Relaxed structures: Pm-3m ScAl3(100) on I4/mcm Hf2Si(001)

5 cells of ScAl3(100) on 2 of Hf2Si(001), with [02-1] along [110]; the film is strained by +1.4% and +1.4% in the plane and −0.7% along its normal. The learned potential PET-MAD placed the film on the substrate, for up to three pairs of terminations. DFT then relaxed up to 6 Å on each side of the interface, with the rest of the substrate held and the rest of the film rigid, and the same atoms of each slab alone.

The interface (45 Al, 40 Hf, 15 Sc and 20 Si atoms), relaxed in r2SCAN+rVV10:
120
Lattice="6.5379 6.5379 0 -6.5379 6.5379 0 0 0 38.4" pbc="T T F"
Si -0.002 0.005 7.327
Si -3.267 3.27 7.326
Si -0.002 6.543 7.327
Si -3.266 9.808 7.326
Hf -1.093 2.179 8.471
Hf 1.094 4.365 8.462
Hf -2.176 5.445 8.464
Hf 4.362 5.445 8.464
Hf -4.364 7.632 8.465
Hf 2.174 7.632 8.465
Hf -1.093 8.716 8.471
Hf 1.094 10.903 8.462
Si 0 0 9.776
Si -3.271 3.271 9.776
Si 3.267 3.271 9.776
Si 0 6.537 9.776
Hf -1.019 4.287 11.049
Hf -2.252 7.557 11.048
Hf 4.286 7.557 11.048
Hf -1.019 10.824 11.049
Hf 1.018 2.25 11.05
Hf -4.289 5.52 11.051
Hf 2.249 5.52 11.051
Hf 1.018 8.788 11.05
Si 0 0 12.361
Si -3.269 3.269 12.361
Si 3.269 3.269 12.361
Si 0 6.538 12.361
Hf -1.023 2.246 13.65
Hf 1.023 4.292 13.65
Hf -2.246 5.515 13.65
Hf 4.292 5.515 13.65
Hf -4.292 7.561 13.65
Hf 2.246 7.561 13.65
Hf -1.023 8.784 13.65
Hf 1.023 10.829 13.65
Si 0 0 14.938
Si -3.269 3.269 14.931
Si 3.269 3.269 14.931
Si 0 6.538 14.95
Hf 1.018 2.245 16.234
Hf -4.292 5.52 16.234
Hf 4.293 7.556 16.234
Hf -1.018 10.83 16.234
Hf -1.015 4.312 16.254
Hf 2.226 5.523 16.255
Hf -2.226 7.553 16.254
Hf 1.015 8.764 16.255
Si -3.269 3.269 17.466
Si 3.269 3.269 17.466
Si 0 0 17.568
Si 0 6.538 17.638
Hf -1.072 2.267 18.715
Hf 4.271 5.465 18.715
Hf -4.271 7.609 18.715
Hf 1.072 10.809 18.715
Hf 1.104 4.229 18.818
Hf -2.308 5.433 18.818
Hf 2.309 7.642 18.818
Hf -1.104 8.846 18.818
Al -3.269 3.268 20.804
Al 3.269 3.268 20.804
Al 0.723 2.056 20.955
Al -0.704 4.494 20.986
Al -4.481 5.814 20.955
Al 2.044 5.833 20.986
Al -2.043 7.241 20.986
Al 4.482 7.26 20.955
Al 0.704 8.58 20.986
Al -0.723 11.018 20.955
Al -1.326 2.609 22.94
Al 3.929 5.211 22.94
Al -3.928 7.864 22.94
Al 1.327 10.465 22.94
Sc 0 -0.001 22.976
Al 0 6.537 23.019
Sc 1.3 3.95 23.059
Sc -2.586 5.237 23.059
Sc 2.587 7.837 23.059
Sc -1.3 9.124 23.059
Al 0.643 1.959 25.042
Al -3.269 3.268 25.049
Al 3.269 3.268 25.049
Al -4.577 5.895 25.042
Al 4.578 7.18 25.042
Al -0.642 11.114 25.042
Al -0.657 4.584 25.071
Al 1.954 5.88 25.071
Al -1.953 7.194 25.071
Al 0.657 8.491 25.071
Sc 0 -0.001 27.095
Al -1.306 2.615 27.107
Sc 1.307 3.922 27.095
Sc -2.615 5.229 27.095
Al 3.924 5.23 27.107
Al 0.002 6.538 27.107
Al -3.921 7.846 27.107
Sc 2.615 7.844 27.095
Sc -1.308 9.152 27.095
Al 1.309 10.461 27.107
Al 0.653 1.962 29.157
Al -3.27 3.27 29.157
Al 3.27 3.271 29.157
Al -0.652 4.579 29.157
Al -4.575 5.886 29.157
Al 1.961 5.885 29.157
Al -1.962 7.192 29.157
Al 4.578 7.194 29.157
Al 0.655 8.501 29.157
Al -0.654 11.115 29.157
Sc 1.306 3.922 31.146
Sc -2.617 5.23 31.146
Sc 6.536 6.537 31.146
Sc 2.613 7.845 31.146
Sc -1.31 9.152 31.146
Al -1.307 2.617 31.171
Al 3.924 5.232 31.171
Al 0.001 6.54 31.171
Al -3.922 7.847 31.171
Al 1.308 10.462 31.171

The strained slab of Pm-3m ScAl3(100) alone (45 Al and 15 Sc atoms), relaxed in r2SCAN+rVV10:
60
Lattice="6.5379 6.5379 0 -6.5379 6.5379 0 0 0 24" pbc="T T F"
Al 0.655 1.959 6.876
Al -3.268 3.267 6.876
Al -0.653 4.576 6.876
Al -4.576 5.883 6.876
Al 1.963 5.882 6.876
Al -1.96 7.19 6.876
Al 4.577 7.191 6.876
Al 0.654 8.498 6.876
Al -3.268 9.806 6.876
Al -0.653 11.112 6.876
Al -1.307 2.613 8.918
Al 3.923 5.228 8.918
Al 0.001 6.536 8.918
Al -3.922 7.844 8.918
Al 1.308 10.459 8.918
Sc 1.308 3.921 8.983
Sc -2.615 5.229 8.983
Sc -6.537 6.536 8.983
Sc 2.616 7.844 8.983
Sc -1.307 9.151 8.983
Al 0.655 1.959 10.988
Al -3.268 3.267 10.988
Al -0.653 4.575 10.988
Al -4.576 5.883 10.988
Al 1.962 5.882 10.988
Al -1.96 7.19 10.988
Al 4.577 7.19 10.988
Al 0.654 8.498 10.988
Al -3.268 9.805 10.988
Al -0.653 11.112 10.988
Al -1.306 2.614 13.029
Sc 1.308 3.92 13.016
Sc -2.615 5.228 13.016
Al 3.925 5.229 13.029
Al 0.002 6.537 13.029
Al -3.921 7.844 13.029
Sc 2.616 7.843 13.016
Sc -1.307 9.151 13.016
Al 1.31 10.459 13.029
Sc 0.001 13.073 13.016
Al 0.654 1.961 15.079
Al -3.269 3.268 15.079
Al 3.271 3.27 15.079
Al -0.652 4.577 15.079
Al -4.574 5.885 15.079
Al 1.961 5.884 15.079
Al -1.961 7.191 15.079
Al 4.579 7.193 15.079
Al 0.656 8.5 15.079
Al -0.654 11.114 15.079
Al -1.306 2.616 17.093
Sc 1.306 3.921 17.068
Sc -2.617 5.228 17.068
Al 3.924 5.231 17.093
Al 0.002 6.538 17.093
Sc 6.536 6.536 17.068
Al -3.921 7.846 17.093
Sc 2.614 7.843 17.068
Sc -1.309 9.151 17.068
Al 1.309 10.461 17.093

The interface (45 Al, 40 Hf, 15 Sc and 20 Si atoms), relaxed in r2SCAN+rVV10:
120
Lattice="6.5379 6.5379 0 -6.5379 6.5379 0 0 0 38.4" pbc="T T F"
Si -3.263 3.272 7.268
Si -3.263 9.809 7.268
Hf -1.093 2.21 8.486
Hf 1.098 4.335 8.479
Hf -2.211 5.446 8.485
Hf 4.327 5.446 8.485
Hf -4.334 7.634 8.48
Hf 2.204 7.634 8.48
Hf -1.093 8.748 8.486
Hf 1.098 10.873 8.479
Si 0.001 0 9.678
Si -3.27 3.27 9.74
Si 3.268 3.27 9.74
Si 0.001 6.538 9.678
Hf 1.019 2.244 10.983
Hf -1.017 4.294 10.982
Hf -4.294 5.521 10.985
Hf 2.244 5.521 10.985
Hf -2.245 7.556 10.98
Hf 4.293 7.556 10.98
Hf 1.019 8.781 10.983
Hf -1.017 10.832 10.982
Si 0.001 0 12.278
Si -3.267 3.269 12.312
Si 0.001 6.538 12.278
Si -3.267 9.807 12.312
Hf -1.023 2.246 13.585
Hf 1.023 4.292 13.585
Hf -2.246 5.515 13.585
Hf 4.292 5.515 13.585
Hf -4.292 7.561 13.585
Hf 2.246 7.561 13.585
Hf -1.023 8.784 13.585
Hf 1.023 10.829 13.585
Si -3.269 3.269 14.848
Si 0 0 14.875
Si 3.269 3.269 14.864
Si 0 6.537 14.875
Hf 1.028 2.242 16.167
Hf -1.032 4.292 16.166
Hf -4.293 5.506 16.167
Hf 2.243 5.509 16.168
Hf -2.243 7.565 16.167
Hf 4.293 7.569 16.166
Hf 1.032 8.782 16.167
Hf -1.028 10.832 16.167
Si 0 -0.001 17.397
Si 3.269 3.268 17.424
Si 0 6.537 17.398
Si -3.269 3.268 17.451
Hf 1.003 4.35 18.679
Hf 4.351 5.533 18.679
Hf -4.351 7.54 18.679
Hf -1.004 8.724 18.679
Hf -0.996 2.157 18.785
Hf -2.159 5.542 18.785
Hf 2.158 7.532 18.785
Hf 0.995 10.916 18.785
Si 3.269 9.806 19.815
Si 3.269 3.268 19.889
Al -0.001 6.536 20.739
Al 6.537 6.536 20.74
Al 1.146 2.492 20.95
Al 2.494 5.39 20.95
Al -2.495 7.683 20.95
Al -1.104 4.023 20.999
Al -4.025 5.433 20.999
Al 4.024 7.64 20.999
Al 1.103 9.049 20.999
Al -1.147 10.58 20.95
Al 0.665 4.591 23.047
Al 4.592 5.87 23.047
Al -4.594 7.201 23.047
Al -0.666 8.48 23.047
Sc -3.27 9.805 23.045
Al 3.268 9.805 22.978
Sc -0.665 1.957 23.087
Sc -1.96 5.871 23.087
Sc 1.959 7.2 23.087
Sc 0.664 11.114 23.087
Al 1.311 2.626 25.087
Al -1.322 3.919 25.101
Al -3.922 5.214 25.101
Al 2.627 5.223 25.087
Al -0.001 6.535 25.094
Al -2.628 7.848 25.087
Al 3.921 7.857 25.101
Al 1.321 9.152 25.101
Al -1.313 10.445 25.087
Al -0.001 13.073 25.094
Sc -0.655 1.958 27.125
Al -3.269 3.268 27.137
Al 0.654 4.575 27.137
Sc -1.962 5.881 27.125
Al 4.577 5.883 27.137
Al -4.576 7.19 27.137
Sc 1.96 7.189 27.125
Al -0.654 8.498 27.137
Sc -3.27 9.804 27.125
Sc 0.653 11.111 27.125
Al 1.308 2.612 29.188
Al -1.305 3.921 29.187
Al -3.922 5.227 29.188
Al 2.618 5.229 29.187
Al -6.536 6.536 29.187
Al 0.001 6.534 29.188
Al -2.613 7.844 29.187
Al 3.924 7.842 29.188
Al 1.31 9.152 29.187
Al -1.307 10.457 29.188
Sc -0.654 1.956 31.176
Al -3.267 3.267 31.201
Al 0.656 4.575 31.201
Sc -1.962 5.879 31.176
Al 4.578 5.882 31.201
Al -4.575 7.19 31.201
Sc 1.961 7.187 31.176
Al -0.652 8.497 31.201
Sc -3.269 9.802 31.176
Sc 0.653 11.11 31.176

The interface (45 Al, 40 Hf, 15 Sc and 20 Si atoms), relaxed in r2SCAN+rVV10:
120
Lattice="6.5379 6.5379 0 -6.5379 6.5379 0 0 0 38.4" pbc="T T F"
Si -3.263 3.272 7.149
Si -3.263 9.809 7.149
Hf -1.093 2.21 8.367
Hf 1.098 4.335 8.36
Hf -2.211 5.446 8.366
Hf 4.327 5.446 8.366
Hf -4.334 7.634 8.36
Hf 2.204 7.634 8.36
Hf -1.093 8.748 8.367
Hf 1.098 10.873 8.36
Si 0.001 0 9.559
Si -3.27 3.27 9.62
Si 3.268 3.27 9.62
Si 0.001 6.538 9.559
Hf 1.019 2.244 10.864
Hf -1.017 4.294 10.863
Hf -4.294 5.521 10.866
Hf 2.244 5.521 10.866
Hf -2.245 7.556 10.86
Hf 4.293 7.556 10.86
Hf 1.019 8.781 10.864
Hf -1.017 10.832 10.863
Si 0.001 0 12.159
Si -3.267 3.269 12.193
Si 0.001 6.538 12.159
Si -3.267 9.807 12.193
Hf -1.023 2.246 13.466
Hf 1.023 4.292 13.466
Hf -2.246 5.515 13.466
Hf 4.292 5.515 13.466
Hf -4.292 7.561 13.466
Hf 2.246 7.561 13.466
Hf -1.023 8.784 13.466
Hf 1.023 10.829 13.466
Si -3.269 3.269 14.733
Si 3.269 3.269 14.733
Si 0 6.538 14.747
Si 0 0 14.754
Hf 1.022 2.241 16.044
Hf -1.028 4.291 16.045
Hf -4.296 5.516 16.045
Hf 2.247 5.51 16.045
Hf -2.247 7.566 16.044
Hf 4.296 7.56 16.044
Hf 1.028 8.785 16.045
Hf -1.022 10.834 16.045
Si 0 0 17.333
Si -3.269 3.269 17.306
Si 3.269 3.269 17.306
Si 0 6.538 17.337
Hf -0.991 2.207 18.597
Hf 1.015 4.351 18.622
Hf -2.187 5.522 18.622
Hf 4.331 5.547 18.596
Hf -4.331 7.529 18.596
Hf 2.187 7.553 18.622
Hf -1.016 8.725 18.622
Hf 0.991 10.869 18.596
Si -3.269 3.269 19.698
Si 3.269 3.269 19.698
Al 0 6.538 20.418
Sc 0 0 21.029
Al 1.238 2.579 21.003
Al -3.959 5.3 21.003
Al 3.958 7.776 21.003
Al -1.238 10.497 21.003
Sc -1.201 3.999 21.206
Sc 2.539 5.337 21.206
Sc -2.54 7.738 21.205
Sc 1.2 9.078 21.206
Al -0.659 1.932 23.118
Al -3.269 3.269 23.125
Al 3.269 3.269 23.124
Al 4.606 5.879 23.119
Al -4.606 7.196 23.119
Al 0.658 11.144 23.119
Al 0.679 4.577 23.186
Al -1.961 5.859 23.186
Al 1.96 7.217 23.186
Al -0.679 8.498 23.186
Sc -0.001 0 25.172
Al 1.307 2.613 25.171
Sc -1.303 3.91 25.174
Al -3.925 5.23 25.171
Sc 2.628 5.235 25.174
Al 0 6.538 25.215
Sc -2.629 7.841 25.174
Al 3.924 7.846 25.171
Sc 1.302 9.166 25.174
Al -1.308 10.462 25.171
Al -0.654 1.963 27.21
Al 3.268 3.271 27.21
Al 0.654 4.574 27.211
Al -1.962 5.886 27.21
Al 4.577 5.882 27.211
Al -4.576 7.189 27.211
Al 1.961 7.193 27.21
Al -0.654 8.497 27.211
Al 3.269 9.805 27.211
Al 0.653 11.116 27.21
Sc -1.309 3.92 29.221
Sc 2.614 5.228 29.221
Sc -2.616 7.843 29.221
Sc 1.307 9.15 29.221
Sc -0.001 13.073 29.221
Al 1.309 2.615 29.282
Al -3.922 5.23 29.282
Al 0.001 6.537 29.282
Al 3.924 7.845 29.282
Al -1.307 10.46 29.282
Al -0.651 1.958 31.297
Al 0.652 4.575 31.296
Al -1.959 5.881 31.297
Al 4.575 5.883 31.296
Al -4.578 7.19 31.296
Al 1.964 7.189 31.297
Al -0.655 8.498 31.296
Al -3.266 9.804 31.297
Al 3.268 9.806 31.296
Al 0.656 11.111 31.297

The strained slab of Pm-3m ScAl3(100) alone (45 Al and 15 Sc atoms), relaxed in r2SCAN+rVV10:
60
Lattice="6.5379 6.5379 0 -6.5379 6.5379 0 0 0 24" pbc="T T F"
Sc 0.001 0.001 6.903
Sc -1.307 3.924 6.903
Sc 2.616 5.231 6.903
Sc -2.614 7.846 6.903
Sc 1.309 9.154 6.903
Al 1.308 2.616 6.971
Al -3.922 5.232 6.971
Al 0.001 6.539 6.971
Al 3.923 7.847 6.971
Al -1.307 10.462 6.971
Al -0.653 1.962 8.915
Al -3.268 3.27 8.915
Al 3.27 3.27 8.915
Al 0.655 4.577 8.915
Al -1.96 5.885 8.915
Al 4.577 5.885 8.915
Al -4.576 7.193 8.915
Al 1.962 7.193 8.915
Al -0.653 8.5 8.915
Al 0.655 11.115 8.915
Sc 0.001 0 10.969
Al 1.308 2.615 10.977
Sc -1.307 3.923 10.969
Al -3.922 5.231 10.977
Sc 2.616 5.231 10.969
Al 0.001 6.538 10.977
Sc -2.615 7.846 10.969
Al 3.924 7.846 10.977
Sc 1.308 9.153 10.969
Al -1.307 10.461 10.977
Al -0.653 1.963 13.006
Al -3.268 3.267 13.007
Al 3.269 3.27 13.006
Al 0.655 4.574 13.007
Al -1.961 5.885 13.006
Al 4.578 5.882 13.007
Al -4.575 7.189 13.007
Al 1.962 7.193 13.006
Al -0.653 8.497 13.007
Al 0.654 11.116 13.006
Sc -1.308 3.92 15.017
Sc 2.615 5.228 15.017
Sc -2.615 7.843 15.017
Sc 1.308 9.15 15.017
Sc 0 13.073 15.017
Al 1.31 2.614 15.078
Al -3.921 5.229 15.078
Al 0.002 6.537 15.078
Al 3.925 7.845 15.078
Al -1.306 10.46 15.078
Al -0.65 1.958 17.093
Al 0.653 4.575 17.092
Al -1.958 5.881 17.093
Al 4.576 5.883 17.092
Al -4.577 7.19 17.092
Al 1.965 7.189 17.093
Al -0.654 8.498 17.092
Al -3.265 9.804 17.093
Al 3.269 9.805 17.092
Al 0.657 11.111 17.093
